Relaxed surfaces of CsSr5N10 (Cmmm)

Miller indices refer to the conventional cell with roughly a = 5.4 Å, b = 6.3 Å, c = 17.1 Å. A slab's termination, or an adsorbate's site, needn't be the most stable one. Unless it was free, the lattice is the bulk crystal's, which may come from another functional.

A (001) slab (2 Cs, 20 N and 10 Sr atoms), relaxed in r2SCAN+rVV10 with the first 18 atoms held:
32
Lattice="5.3728 0 0 0 6.2854 0 0 0 33.5145" pbc="T T F"
Sr 0 0 14.076
N 2.686 0.631 14.066
N 0 2.511 14.066
Sr 2.686 3.143 14.076
N 0 3.774 14.066
N 2.686 5.654 14.066
Sr 2.686 0 16.757
N 0 0.629 16.757
N 2.686 2.514 16.757
Sr 0 3.143 16.757
N 2.686 3.772 16.757
N 0 5.656 16.757
Sr 0 0 19.439
N 2.686 0.631 19.448
N 0 2.511 19.448
Sr 2.686 3.143 19.439
N 0 3.774 19.448
N 2.686 5.654 19.448
Cs 2.686 3.143 8.157
N 2.686 2.515 11.312
N 2.686 3.77 11.312
Sr 2.686 0 11.43
N 0 0.62 11.401
N 0 5.666 11.401
Sr 0 3.143 11.481
Sr 2.686 0 22.033
N 2.686 2.523 22.114
Sr 0 3.143 22.084
N 2.686 3.762 22.114
N 0 0.628 22.202
N 0 5.658 22.202
Cs 0 0 25.358

A (010) slab (4 Cs, 40 N and 20 Sr atoms), relaxed in r2SCAN+rVV10:
64
Lattice="5.3728 0 0 0 17.1345 0 0 0 27.0711" pbc="T T F"
Cs 0 0 7.634
N 0 3.276 8.204
N 2.686 5.894 8.22
N 0 8.567 8.203
N 2.686 11.241 8.22
N 0 13.858 8.204
Sr 2.686 3.303 8.927
Sr 0 5.913 8.878
Sr 2.686 8.567 8.887
Sr 0 11.222 8.878
Sr 2.686 13.832 8.927
N 0 3.173 9.45
N 2.686 5.894 9.489
N 0 8.567 9.47
N 2.686 11.24 9.489
N 0 13.962 9.45
N 2.686 3.201 11.339
N 0 5.87 11.3
N 2.686 8.567 11.32
N 0 11.264 11.3
N 2.686 13.934 11.339
Cs 2.686 0 11.719
Sr 0 3.252 11.956
Sr 2.686 5.889 11.98
Sr 0 8.567 11.961
Sr 2.686 11.246 11.98
Sr 0 13.882 11.956
N 2.686 3.168 12.591
N 0 5.862 12.564
N 2.686 8.567 12.579
N 0 11.272 12.564
N 2.686 13.967 12.591
N 0 3.167 14.482
N 2.686 5.862 14.509
N 0 8.567 14.493
N 2.686 11.272 14.509
N 0 13.967 14.482
Sr 2.686 3.252 15.116
Sr 0 5.889 15.092
Sr 2.686 8.567 15.112
Sr 0 11.246 15.092
Sr 2.686 13.882 15.116
Cs 0 0 15.354
N 0 3.2 15.733
N 0 13.934 15.733
N 2.686 5.87 15.773
N 0 8.567 15.753
N 2.686 11.264 15.773
N 2.686 3.173 17.622
N 0 5.894 17.584
N 2.686 8.567 17.602
N 0 11.241 17.584
N 2.686 13.962 17.622
Sr 0 3.302 18.146
Sr 0 13.832 18.146
Sr 2.686 5.913 18.195
Sr 0 8.567 18.186
Sr 2.686 11.222 18.195
N 2.686 3.275 18.868
N 0 5.894 18.852
N 2.686 8.567 18.869
N 0 11.241 18.852
N 2.686 13.859 18.868
Cs 2.686 0 19.443

A (100) slab (4 Cs, 40 N and 20 Sr atoms), relaxed in r2SCAN+rVV10:
64
Lattice="6.2854 0 0 0 17.1345 0 0 0 24.4391" pbc="T T F"
Cs 3.143 0 7.241
N 2.524 3.198 8.187
N 3.761 3.198 8.187
N 0.627 5.905 8.186
N 5.658 5.905 8.186
N 2.519 8.567 8.184
N 3.766 8.567 8.184
N 0.627 11.23 8.186
N 5.658 11.23 8.186
N 2.524 13.936 8.187
N 3.761 13.936 8.187
Sr 0 3.35 8.307
Sr 3.143 5.894 8.257
Sr 0 8.567 8.275
Sr 3.143 11.241 8.257
Sr 0 13.785 8.307
Cs 0 0 10.682
N 0.629 3.169 10.874
Sr 3.143 3.232 10.868
N 5.656 3.169 10.874
Sr 0 5.891 10.901
N 2.509 5.865 10.864
N 3.776 5.865 10.864
N 0.633 8.567 10.873
Sr 3.143 8.567 10.886
N 5.653 8.567 10.873
Sr 0 11.244 10.901
N 2.509 11.269 10.864
N 3.776 11.269 10.864
Sr 3.143 13.903 10.868
N 0.629 13.965 10.874
N 5.656 13.965 10.874
Sr 3.143 5.891 13.545
Sr 3.143 11.244 13.545
Sr 0 3.232 13.577
N 2.514 3.17 13.571
N 3.772 3.17 13.571
N 0.633 5.865 13.582
N 5.652 5.865 13.582
Sr 0 8.567 13.559
N 2.51 8.567 13.572
N 3.776 8.567 13.572
N 0.633 11.269 13.582
N 5.652 11.269 13.582
Sr 0 13.903 13.577
N 2.514 13.964 13.571
N 3.772 13.964 13.571
Cs 3.143 0 13.763
Sr 3.143 3.35 16.139
Sr 3.143 13.785 16.139
Sr 0 5.894 16.189
Sr 3.143 8.567 16.17
Sr 0 11.241 16.189
N 0.618 3.198 16.259
N 5.667 3.198 16.259
N 2.515 5.905 16.26
N 3.77 5.905 16.26
N 0.624 8.567 16.261
N 5.662 8.567 16.261
N 2.515 11.23 16.26
N 3.77 11.23 16.26
N 0.618 13.936 16.259
N 5.667 13.936 16.259
Cs 0 0 17.204

A (201) slab (8 Cs, 80 N and 40 Sr atoms), relaxed in r2SCAN+rVV10 with the first 56 atoms held:
128
Lattice="6.2854 0 0 0 34.6876 0 0 0 26.5065" pbc="T T F"
N 0.631 5.389 11.265
Sr 3.143 5.399 11.266
N 5.654 5.389 11.265
Sr 0 22.742 11.266
N 2.511 22.733 11.265
N 3.774 22.733 11.265
Sr 0 8.048 11.682
N 2.514 8.048 11.682
N 3.772 8.048 11.682
N 0.629 25.392 11.682
Sr 3.143 25.392 11.682
N 5.656 25.392 11.682
N 0.631 10.706 12.098
Sr 3.143 10.697 12.097
N 5.654 10.706 12.098
Sr 0 28.041 12.097
N 2.511 28.05 12.098
N 3.774 28.05 12.098
Sr 0 13.267 12.5
N 2.517 13.39 12.519
N 3.769 13.39 12.519
Sr 3.143 30.611 12.5
N 0.626 30.734 12.519
N 5.659 30.734 12.519
Cs 3.143 16.512 13.009
Cs 0 33.855 13.009
N 0.626 2.289 13.498
N 5.659 2.289 13.498
Sr 3.143 2.412 13.517
N 2.517 19.633 13.498
N 3.769 19.633 13.498
Sr 0 19.756 13.517
Sr 0 4.983 13.92
N 2.511 4.973 13.919
N 3.774 4.973 13.919
N 0.631 22.317 13.919
Sr 3.143 22.326 13.92
N 5.654 22.317 13.919
N 0.629 7.632 14.336
Sr 3.143 7.632 14.336
N 5.656 7.632 14.336
Sr 0 24.976 14.336
N 2.514 24.976 14.336
N 3.772 24.976 14.336
Sr 0 10.281 14.751
N 2.511 10.29 14.752
N 3.774 10.29 14.752
N 0.631 27.634 14.752
Sr 3.143 27.625 14.751
N 5.654 27.634 14.752
Sr 3.143 12.851 15.154
N 0.626 12.974 15.173
N 5.659 12.974 15.173
Sr 0 30.195 15.154
N 2.517 30.318 15.173
N 3.769 30.318 15.173
N 0.614 3.263 8.191
N 5.671 3.263 8.191
N 2.529 20.607 8.191
N 3.757 20.607 8.191
Sr 3.143 3.396 8.331
Sr 0 20.74 8.331
N 2.513 5.89 8.615
N 3.773 5.89 8.615
N 0.63 23.234 8.615
N 5.655 23.234 8.615
Sr 0 5.873 8.685
Sr 3.143 23.217 8.685
N 0.625 8.503 9.024
N 5.661 8.503 9.024
N 2.518 25.846 9.024
N 3.767 25.846 9.024
Sr 3.143 8.478 9.109
Sr 0 25.822 9.109
N 2.516 11.114 9.433
N 3.77 11.114 9.433
N 0.627 28.457 9.433
N 5.658 28.457 9.433
Sr 0 11.106 9.506
Sr 3.143 28.449 9.506
Cs 0 16.877 9.56
Cs 3.143 34.221 9.56
N 0.62 13.749 9.868
N 5.666 13.749 9.868
N 2.523 31.093 9.868
N 3.763 31.093 9.868
Sr 3.143 13.619 9.959
Sr 0 30.962 9.959
N 2.514 2.7 10.795
N 3.772 2.7 10.795
Sr 0 2.791 10.819
N 0.629 20.044 10.795
N 5.656 20.044 10.795
Sr 3.143 20.135 10.819
N 2.523 1.946 16.132
N 3.762 1.946 16.132
Sr 0 2.063 16.072
N 0.619 19.29 16.132
N 5.666 19.29 16.132
Sr 3.143 19.407 16.072
Cs 0 16.166 16.297
Cs 3.143 33.51 16.297
Sr 3.143 4.578 16.515
Sr 0 21.922 16.515
N 0.627 4.571 16.586
N 5.658 4.571 16.586
N 2.516 21.915 16.586
N 3.77 21.915 16.586
Sr 0 7.198 16.909
Sr 3.143 24.542 16.909
N 2.518 7.184 16.993
N 3.767 7.184 16.993
N 0.624 24.528 16.993
N 5.661 24.528 16.993
Sr 3.143 9.814 17.334
Sr 0 27.158 17.334
N 0.627 9.788 17.402
N 5.658 9.788 17.402
N 2.516 27.132 17.402
N 3.77 27.132 17.402
Sr 0 12.316 17.68
Sr 3.143 29.659 17.68
N 2.521 12.414 17.789
N 3.765 12.414 17.789
N 0.622 29.758 17.789
N 5.663 29.758 17.789
Cs 3.143 14.654 19.82
Cs 0 31.997 19.821

A (101) slab (4 Cs, 40 N and 20 Sr atoms), relaxed in r2SCAN+rVV10 with the first 30 atoms held:
64
Lattice="6.2854 0 0 0 17.9571 0 0 0 27.3059" pbc="T T F"
N 2.517 12.531 11.426
N 3.769 12.531 11.426
Sr 0 4.009 11.569
N 2.511 4 11.566
N 3.774 4 11.566
N 0.629 6.567 12.371
Sr 3.143 6.567 12.371
N 5.656 6.567 12.371
Cs 3.143 15.546 12.371
Sr 0 9.126 13.174
N 2.511 9.135 13.176
N 3.774 9.135 13.176
N 2.517 0.604 13.317
N 3.769 0.604 13.317
Sr 0 0.722 13.354
Sr 3.143 11.608 13.952
N 0.626 11.727 13.989
N 5.659 11.727 13.989
N 0.631 3.196 14.13
Sr 3.143 3.205 14.132
N 5.654 3.196 14.13
Sr 0 5.764 14.935
N 2.514 5.764 14.935
N 3.772 5.764 14.935
Cs 0 14.742 14.935
N 0.631 8.331 15.74
Sr 3.143 8.322 15.737
N 5.654 8.331 15.74
N 0.626 17.757 15.88
N 5.659 17.757 15.88
N 2.529 2.386 8.212
N 3.756 2.386 8.212
Sr 0 2.508 8.365
N 0.63 4.919 9.027
N 5.655 4.919 9.027
Sr 3.143 4.891 9.095
Cs 0 16.668 9.065
N 2.518 7.44 9.822
N 3.767 7.44 9.822
Sr 0 7.397 9.898
N 0.627 9.955 10.607
N 5.659 9.955 10.607
N 0.631 1.429 10.702
N 5.655 1.429 10.702
Sr 3.143 1.523 10.745
Sr 3.143 9.949 10.677
Sr 0 12.362 11.483
Sr 3.143 17.926 15.822
Sr 0 2.381 16.629
Sr 0 10.808 16.56
N 2.512 10.902 16.604
N 3.773 10.902 16.604
N 2.516 2.375 16.699
N 3.77 2.375 16.699
Sr 3.143 4.934 17.408
N 0.624 4.891 17.484
N 5.661 4.891 17.484
Sr 0 7.439 18.211
Cs 3.143 13.62 18.241
N 2.512 7.411 18.28
N 3.773 7.411 18.28
Sr 3.143 9.823 18.94
N 0.613 9.945 19.094
N 5.672 9.945 19.094

A (201) slab (8 Cs, 80 N and 40 Sr atoms, net moment 1.4 μB), relaxed in r2SCAN+rVV10 with the first 50 atoms held:
128
Lattice="6.2854 0 0 0 34.6876 0 0 0 27.0151" pbc="T T F"
N 0.629 7.632 11.682
Sr 3.143 7.632 11.682
N 5.656 7.632 11.682
Sr 0 24.976 11.682
N 2.514 24.976 11.682
N 3.772 24.976 11.682
Sr 0 10.281 12.097
N 2.511 10.29 12.098
N 3.774 10.29 12.098
N 0.631 27.634 12.098
Sr 3.143 27.625 12.097
N 5.654 27.634 12.098
Sr 3.143 12.851 12.5
N 0.626 12.974 12.519
N 5.659 12.974 12.519
Sr 0 30.195 12.5
N 2.517 30.318 12.519
N 3.769 30.318 12.519
Cs 0 16.096 13.009
Cs 3.143 33.439 13.009
N 2.517 1.873 13.498
N 3.769 1.873 13.498
Sr 0 1.996 13.517
N 0.626 19.217 13.498
N 5.659 19.217 13.498
Sr 3.143 19.34 13.517
N 0.631 4.557 13.919
Sr 3.143 4.566 13.92
N 5.654 4.557 13.919
Sr 0 21.91 13.92
N 2.511 21.901 13.919
N 3.774 21.901 13.919
Sr 0 7.216 14.336
N 2.514 7.216 14.336
N 3.772 7.216 14.336
N 0.629 24.559 14.336
Sr 3.143 24.559 14.336
N 5.656 24.559 14.336
N 0.631 9.874 14.752
Sr 3.143 9.865 14.751
N 5.654 9.874 14.752
Sr 0 27.209 14.751
N 2.511 27.218 14.752
N 3.774 27.218 14.752
Sr 0 12.435 15.154
N 2.517 12.558 15.173
N 3.769 12.558 15.173
Sr 3.143 29.779 15.154
N 0.626 29.902 15.173
N 5.659 29.902 15.173
N 2.529 2.861 8.193
N 3.757 2.861 8.193
Sr 0 2.997 8.338
N 2.532 22.864 8.532
N 3.754 22.864 8.532
N 0.63 5.491 8.622
N 5.656 5.491 8.622
Sr 3.143 5.469 8.686
Sr 0 22.981 8.699
N 2.518 8.103 9.027
N 3.767 8.103 9.027
N 0.631 25.462 9.041
N 5.655 25.462 9.041
Sr 0 8.078 9.112
Sr 3.143 25.451 9.11
N 0.628 10.72 9.439
N 5.658 10.72 9.439
Cs 3.143 16.64 9.418
N 2.516 28.082 9.438
N 3.77 28.082 9.438
Sr 3.143 10.706 9.509
Sr 0 28.054 9.511
Cs 0 33.825 9.562
N 2.525 13.369 9.862
N 3.761 13.369 9.862
N 0.62 30.7 9.875
N 5.666 30.7 9.875
Sr 0 13.224 9.963
Sr 3.143 30.578 9.964
N 0.629 2.29 10.798
N 5.657 2.29 10.798
Sr 3.143 2.378 10.818
N 2.528 19.572 10.871
N 3.757 19.572 10.871
Sr 0 19.689 11.014
Sr 3.143 22.25 11.142
N 0.639 22.275 11.167
N 5.647 22.275 11.167
Sr 0 4.999 11.288
N 2.509 4.971 11.257
N 3.776 4.971 11.257
Cs 3.143 15.64 15.649
N 0.619 1.547 16.143
N 5.666 1.547 16.143
Sr 3.143 1.664 16.072
N 2.508 18.86 16.216
N 3.778 18.86 16.216
Sr 0 18.961 16.284
Cs 0 33.108 16.288
Sr 0 4.184 16.516
Sr 3.143 21.546 16.473
N 2.516 4.178 16.59
N 3.77 4.178 16.59
N 0.624 21.536 16.578
N 5.661 21.536 16.578
Sr 3.143 6.815 16.912
Sr 0 24.146 16.916
N 0.625 6.8 16.999
N 5.661 6.8 16.999
N 2.518 24.129 16.996
N 3.767 24.129 16.996
Sr 0 9.436 17.337
Sr 3.143 26.742 17.331
N 2.515 9.428 17.411
N 3.77 9.428 17.411
N 0.627 26.734 17.406
N 5.658 26.734 17.406
Sr 3.143 11.978 17.678
Sr 0 29.255 17.685
N 0.619 12.059 17.816
N 5.667 12.059 17.816
N 2.523 29.354 17.793
N 3.762 29.354 17.793
Sr 3.143 18 18.543
N 0.608 17.989 18.73
N 5.678 17.989 18.73
Cs 0 14.862 19.318
Cs 3.143 31.575 19.825

A (211) slab (10 Cs, 100 N and 50 Sr atoms, net moment 0.8 μB), relaxed in r2SCAN+rVV10 with the first 65 atoms held:
160
Lattice="13.6709 0 0 -5.7797 17.3117 0 0 0 29.7412" pbc="T T F"
N 11.261 3.691 12.404
N 8.366 11.883 12.473
Cs 11.837 0.529 12.611
Sr 8.947 9.185 12.611
N 9.528 6.486 12.75
N 6.633 14.678 12.819
N 1.533 9.22 12.856
Sr 2.112 6.531 12.994
N 2.687 3.797 13.139
Sr -0.778 14.59 13.08
N 8.366 6.557 13.241
N -0.198 11.989 13.204
N 5.481 14.748 13.306
Sr 8.947 3.955 13.365
Sr 6.057 12.015 13.451
N 1.536 3.867 13.626
N 6.636 9.326 13.589
N -1.359 12.059 13.695
Cs 2.112 0.705 13.834
Sr -0.778 9.361 13.834
N -0.198 6.662 13.972
N -3.092 14.854 14.041
N 5.479 9.396 14.078
Sr 6.057 6.707 14.216
Sr 3.167 14.766 14.302
N 6.633 3.973 14.362
N 3.748 12.165 14.427
N -1.359 6.733 14.463
N -4.244 14.924 14.528
Sr -0.778 4.132 14.588
Sr -3.668 12.191 14.674
N 5.481 4.044 14.849
N -3.09 9.502 14.812
N 2.587 12.236 14.918
Cs 6.057 0.881 15.056
Sr 3.167 9.537 15.056
N 3.748 6.838 15.195
N 9.424 9.572 15.301
N 0.853 15.031 15.264
Sr 10.003 6.883 15.439
Sr 7.113 14.942 15.525
N 10.578 4.15 15.584
N 7.694 12.341 15.649
N 2.587 6.909 15.686
Sr 3.167 4.308 15.81
N -0.298 15.101 15.751
Sr 0.277 12.367 15.896
N 0.856 9.678 16.034
N 9.427 4.22 16.071
N 6.532 12.412 16.14
Cs 10.003 1.057 16.279
Sr 7.113 9.713 16.279
N 7.694 7.015 16.417
N -0.301 9.749 16.523
N 4.799 15.207 16.486
Sr 0.277 7.059 16.661
Sr -2.612 15.119 16.747
N 0.853 4.326 16.807
N 6.532 7.085 16.908
N -2.032 12.517 16.872
Sr 7.113 4.484 17.033
N 3.647 15.277 16.973
Sr 4.223 12.544 17.119
N -0.298 4.396 17.294
N 4.801 9.854 17.257
Cs 6.836 16.566 7.804
Sr -2.972 13.565 8.344
N -2.408 11.045 8.431
N -3.585 11.147 8.847
Sr 10.626 8.559 9.091
N 11.298 5.943 9.16
N 8.443 14.026 9.174
Cs -2.953 17.143 9.28
Sr 0.971 13.861 9.501
N 12.838 1.909 9.611
N 10.13 6.002 9.588
N 0.2 1.276 9.684
N 1.618 11.306 9.65
N 7.307 14.122 9.67
Sr 10.809 3.428 9.872
Sr 7.858 11.427 9.875
N 8.412 8.74 9.964
N 0.468 11.396 10.106
N 1.617 6.092 10.342
Sr 0.959 8.776 10.288
N -1.287 14.178 10.323
N 7.263 8.838 10.426
Sr 7.882 6.162 10.626
N 8.473 3.479 10.716
Sr 5.012 14.163 10.745
Cs 7.225 0.467 10.775
N 0.491 6.163 10.818
N 5.555 11.586 10.795
N -2.436 14.323 10.824
Sr 1.059 3.448 11.004
Sr -1.834 11.568 11.049
N 3.327 2.074 11.063
N -1.264 8.892 11.109
N 7.333 3.574 11.187
N 4.325 1.44 11.338
N 4.431 11.677 11.322
N 5.558 6.351 11.535
Sr 5.011 9.006 11.458
N 2.653 14.436 11.531
N -2.428 8.993 11.611
Sr -1.825 6.33 11.8
Sr -4.733 14.395 11.864
N 12.442 3.652 11.964
N 9.53 11.786 11.979
N 1.503 14.55 12.019
N 4.43 6.436 12.05
Sr 5.011 3.836 12.191
N 2.674 9.123 12.309
Sr 2.123 11.81 12.275
N -3.188 12.565 17.4
Sr -2.642 9.877 17.453
N -2.045 7.179 17.682
N 3.639 9.956 17.739
N -4.95 15.307 17.664
Sr 4.201 7.278 17.868
N 4.797 4.609 17.988
Sr 1.323 15.322 17.993
Sr 11.026 4.628 18.144
N 1.944 12.725 18.126
N 10.472 7.254 18.213
N 7.604 15.371 18.174
Sr 8.167 12.685 18.285
Cs 0.748 1.063 18.378
N 8.727 10.011 18.417
N 3.651 4.69 18.476
N 0.778 12.775 18.638
Sr 1.326 10.072 18.694
N 1.942 7.409 18.885
N 7.608 10.086 18.945
N -1.009 15.342 18.928
Sr 8.138 7.402 19.049
Sr 5.272 15.407 19.07
N 8.759 4.7 19.214
Sr 1.399 4.926 19.347
N 5.915 12.844 19.311
N 0.753 7.496 19.41
Sr -1.445 12.768 19.447
N -2.143 15.28 19.395
N -1.008 10.195 19.63
N 7.617 4.784 19.67
N 4.76 12.927 19.778
Sr 5.294 10.226 19.856
N 5.893 7.534 20.094
N -2.153 10.266 20.1
Sr -1.447 7.729 20.202
N 3.043 15.667 20.159
Sr 5.337 4.959 20.517
N 4.735 7.642 20.556
N 1.916 15.764 20.643
Cs 8.687 1.784 20.704
Sr 2.554 13.061 20.658
N 3.047 10.456 20.903
N 1.879 10.557 21.334
Sr 2.485 7.959 21.356
Cs -0.739 16.97 21.448

A (203) slab (10 Cs, 100 N and 50 Sr atoms, net moment 0.2 μB), relaxed in r2SCAN+rVV10 with the first 108 atoms held:
160
Lattice="6.2854 0 0 0 37.8704 0 0 0 33.1378" pbc="T T F"
Sr 0 11.39 12.74
N 2.517 11.503 12.793
N 3.769 11.503 12.793
N 0.629 5.466 12.923
Sr 3.143 5.466 12.923
N 5.656 5.466 12.923
Sr 0 24.401 12.923
N 2.514 24.401 12.923
N 3.772 24.401 12.923
N 0.626 18.364 13.052
N 5.659 18.364 13.052
Sr 3.143 18.477 13.105
N 2.517 37.299 13.052
N 3.769 37.299 13.052
Sr 0 37.412 13.105
Sr 0 7.892 14.064
N 2.511 7.901 14.068
N 3.774 7.901 14.068
Cs 3.143 14.362 14.138
N 0.631 26.836 14.068
Sr 3.143 26.827 14.064
N 5.654 26.836 14.068
Cs 0 33.297 14.138
N 0.631 1.888 14.208
Sr 3.143 1.896 14.212
N 5.654 1.888 14.208
Sr 0 20.831 14.212
N 2.511 20.823 14.208
N 3.774 20.823 14.208
Sr 3.143 10.247 15.171
N 0.626 10.359 15.224
N 5.659 10.359 15.224
Sr 0 29.182 15.171
N 2.517 29.294 15.224
N 3.769 29.294 15.224
Sr 0 4.322 15.353
N 2.514 4.322 15.353
N 3.772 4.322 15.353
N 0.629 23.258 15.353
Sr 3.143 23.258 15.353
N 5.656 23.258 15.353
N 2.517 17.221 15.483
N 3.769 17.221 15.483
Sr 0 17.333 15.536
N 0.626 36.156 15.483
N 5.659 36.156 15.483
Sr 3.143 36.269 15.536
Sr 3.143 6.749 16.495
N 0.631 6.757 16.499
N 5.654 6.757 16.499
Sr 0 25.684 16.495
N 2.511 25.693 16.499
N 3.774 25.693 16.499
N 2.511 0.744 16.639
N 3.774 0.744 16.639
Sr 0 0.753 16.643
Cs 0 13.218 16.569
N 0.631 19.679 16.639
Sr 3.143 19.688 16.643
N 5.654 19.679 16.639
Cs 3.143 32.154 16.569
Sr 0 9.103 17.602
Sr 3.143 28.038 17.602
N 2.517 9.216 17.655
N 3.769 9.216 17.655
N 0.626 28.151 17.655
N 5.659 28.151 17.655
N 0.629 3.179 17.784
Sr 3.143 3.179 17.784
N 5.656 3.179 17.784
Sr 0 22.114 17.784
N 2.514 22.114 17.784
N 3.772 22.114 17.784
N 0.626 16.077 17.914
N 5.659 16.077 17.914
N 2.517 35.013 17.914
N 3.769 35.013 17.914
Sr 3.143 16.19 17.967
Sr 0 35.125 17.967
Sr 0 5.606 18.926
N 2.511 5.614 18.93
N 3.774 5.614 18.93
N 0.631 24.549 18.93
Sr 3.143 24.541 18.926
N 5.654 24.549 18.93
Cs 3.143 12.075 19
Cs 0 31.01 19
Sr 0 18.544 19.074
N 2.511 18.536 19.07
N 3.774 18.536 19.07
N 0.631 37.471 19.07
Sr 3.143 37.48 19.074
N 5.654 37.471 19.07
Sr 3.143 7.96 20.033
Sr 0 26.895 20.033
N 0.626 8.073 20.086
N 5.659 8.073 20.086
N 2.517 27.008 20.086
N 3.769 27.008 20.086
Sr 0 2.036 20.215
N 2.514 2.036 20.215
N 3.772 2.036 20.215
N 0.629 20.971 20.215
Sr 3.143 20.971 20.215
N 5.656 20.971 20.215
N 0.626 33.869 20.345
N 5.659 33.869 20.345
Sr 3.143 33.982 20.398
N 2.529 1.905 8.232
N 3.756 1.905 8.232
Sr 0 2.021 8.415
Cs 0 36.087 8.487
N 0.63 4.307 9.396
N 5.655 4.307 9.396
Sr 3.143 4.267 9.452
N 2.519 6.688 10.516
N 3.767 6.688 10.516
N 0.63 0.613 10.574
N 5.655 0.613 10.574
Sr 3.143 0.713 10.628
Sr 0 6.639 10.588
N 2.529 19.612 10.681
N 3.756 19.612 10.681
Sr 0 19.725 10.854
Cs 0 15.92 11.006
Cs 3.143 34.536 11.471
N 0.627 9.081 11.634
N 5.658 9.081 11.634
Sr 3.143 9.056 11.705
N 2.509 3.049 11.776
N 3.776 3.049 11.776
Sr 0 3.061 11.812
N 0.631 22.039 11.793
N 5.655 22.039 11.793
Sr 3.143 21.995 11.864
Sr 3.143 4.45 21.323
N 2.512 23.333 21.345
N 3.773 23.333 21.345
Sr 0 23.377 21.274
N 0.634 4.464 21.358
N 5.652 4.464 21.358
Sr 0 36.332 21.441
N 2.516 36.306 21.511
N 3.769 36.306 21.511
Cs 3.143 29.452 22.139
Sr 3.143 25.648 22.284
Sr 0 6.849 22.451
N 2.515 6.898 22.472
N 3.771 6.898 22.472
N 0.614 25.762 22.456
N 5.672 25.762 22.456
N 0.624 0.847 22.636
N 5.661 0.847 22.636
Sr 3.143 0.901 22.566
Sr 0 3.305 23.703
N 2.514 3.266 23.767
N 3.771 3.266 23.767
Sr 3.143 5.64 24.678
N 0.616 5.701 24.855
N 5.67 5.701 24.855

A (211) slab (10 Cs, 100 N and 50 Sr atoms), relaxed in r2SCAN+rVV10 with the first 58 atoms held:
160
Lattice="13.6709 0 0 -5.7797 17.3117 0 0 0 28.89" pbc="T T F"
Sr 0.277 12.367 12.229
N 9.427 4.22 12.404
N 0.856 9.678 12.367
N 6.532 12.412 12.473
Cs 10.003 1.057 12.611
Sr 7.113 9.713 12.611
N 7.694 7.015 12.75
N 4.799 15.207 12.819
N -0.301 9.749 12.856
Sr 0.277 7.059 12.994
N 0.853 4.326 13.139
Sr -2.612 15.119 13.08
N 6.532 7.085 13.241
N -2.032 12.517 13.204
N 3.647 15.277 13.306
Sr 7.113 4.484 13.365
Sr 4.223 12.544 13.451
N -0.298 4.396 13.626
N 4.801 9.854 13.589
N -3.193 12.588 13.695
Cs 0.277 1.234 13.834
Sr -2.612 9.89 13.834
N -2.032 7.191 13.972
N -4.927 15.383 14.041
N 3.645 9.925 14.078
Sr 4.223 7.235 14.216
Sr 1.333 15.295 14.302
N 4.799 4.502 14.362
N 1.914 12.694 14.427
N 10.478 7.262 14.463
N 7.593 15.453 14.528
Sr 11.059 4.66 14.588
Sr 8.169 12.72 14.674
N 3.647 4.572 14.849
N 8.747 10.03 14.812
N 0.753 12.764 14.918
Cs 4.223 1.41 15.056
Sr 1.333 10.066 15.056
N 1.914 7.367 15.195
N 7.59 10.101 15.301
N -0.981 15.559 15.264
Sr 8.169 7.412 15.439
Sr 5.279 15.471 15.525
N 8.744 4.678 15.584
N 5.859 12.87 15.649
N 0.753 7.438 15.686
Sr 1.333 4.837 15.81
N -2.132 15.629 15.751
Sr -1.557 12.896 15.896
N -0.978 10.207 16.034
N 7.593 4.748 16.071
N 4.698 12.941 16.14
Cs 8.169 1.586 16.279
Sr 5.279 10.242 16.279
N 5.859 7.543 16.417
N -2.135 10.277 16.523
N 2.965 15.735 16.486
Sr -1.557 7.588 16.661
Cs 5.171 17.104 7.853
Sr 8.841 14.207 8.33
N 9.453 11.654 8.419
Sr 1.998 11.641 8.687
N 2.636 9.1 8.769
N 8.28 11.739 8.84
Sr 8.824 9.126 9.065
N 9.501 6.489 9.157
N 1.465 9.181 9.203
N 6.614 14.543 9.226
Cs 1.437 0.978 9.424
Sr 1.966 6.585 9.415
N 2.6 4.016 9.499
Sr -0.874 14.479 9.487
N 8.33 6.538 9.577
N -0.198 11.923 9.574
N 11.149 2.464 9.66
N 5.474 14.643 9.694
N 12.163 1.836 9.851
Sr 9.032 3.954 9.856
Sr 6.047 11.957 9.864
N 1.468 4.027 9.964
N 6.624 9.273 9.97
N -1.337 12.019 10.086
Sr -0.779 9.366 10.238
N -0.223 6.703 10.335
N -3.13 14.76 10.318
N 5.498 9.359 10.476
Cs 5.839 0.967 10.649
Sr 6.079 6.677 10.6
N 6.699 4.012 10.718
N 3.704 12.108 10.666
Sr 3.189 14.734 10.744
N -1.35 6.773 10.849
N -4.274 14.892 10.817
Sr -0.8 4.176 10.981
Sr -3.663 12.131 11.037
N -3.125 9.465 11.076
N 5.568 4.072 11.206
N 2.553 12.213 11.206
N 3.722 6.805 11.437
Sr 3.172 9.507 11.411
N 0.826 15 11.526
N 9.397 9.549 11.611
Sr 10.001 6.889 11.796
Sr 7.108 14.945 11.864
N 10.603 4.196 11.967
N 2.575 6.891 11.982
N 7.7 12.332 11.988
N -0.323 15.093 12.019
Sr 3.186 4.268 12.135
Sr -4.466 15.687 16.754
N -0.956 4.862 16.871
N 4.691 7.623 16.902
N -3.854 13.065 16.907
N 1.789 15.759 16.922
Sr 5.283 5.01 17.026
Sr 2.391 13.066 17.094
N 2.995 10.407 17.278
N 11.566 4.955 17.363
Sr 9.22 10.449 17.478
N 8.67 13.151 17.453
N 9.839 7.742 17.684
N 6.823 15.883 17.684
N 1.846 10.49 17.814
Sr 2.384 7.825 17.853
Sr -0.479 15.78 17.909
N 0.07 13.183 18.041
N 2.995 5.063 18.073
Sr 9.203 5.221 18.146
Cs 12.333 1.676 18.241
N 8.687 7.847 18.224
N 5.692 15.944 18.172
Sr 6.313 13.279 18.29
N 6.894 10.596 18.414
N 1.851 5.195 18.572
N -1.056 13.253 18.555
Sr -0.5 10.59 18.652
N 0.057 7.936 18.804
N 5.768 10.683 18.92
N -2.748 15.93 18.927
N 6.009 0.811 19.034
Sr 6.344 7.998 19.026
Sr 3.359 16.002 19.034
N 7.022 0.182 19.226
N 6.918 5.313 19.196
N -1.081 8.033 19.316
N 4.062 13.418 19.313
Sr -0.405 5.476 19.403
N -3.879 15.94 19.39
Cs 3.064 1.668 19.462
Sr -3.245 13.371 19.475
N 5.778 5.412 19.664
N -2.744 10.775 19.687
N 2.89 13.466 19.732
Sr 3.568 10.83 19.825
N 4.112 8.217 20.05
N 9.756 10.856 20.121
Sr 10.394 8.315 20.203
N 2.939 8.301 20.47
Sr 3.551 5.748 20.56
Cs 7.218 2.851 21.039
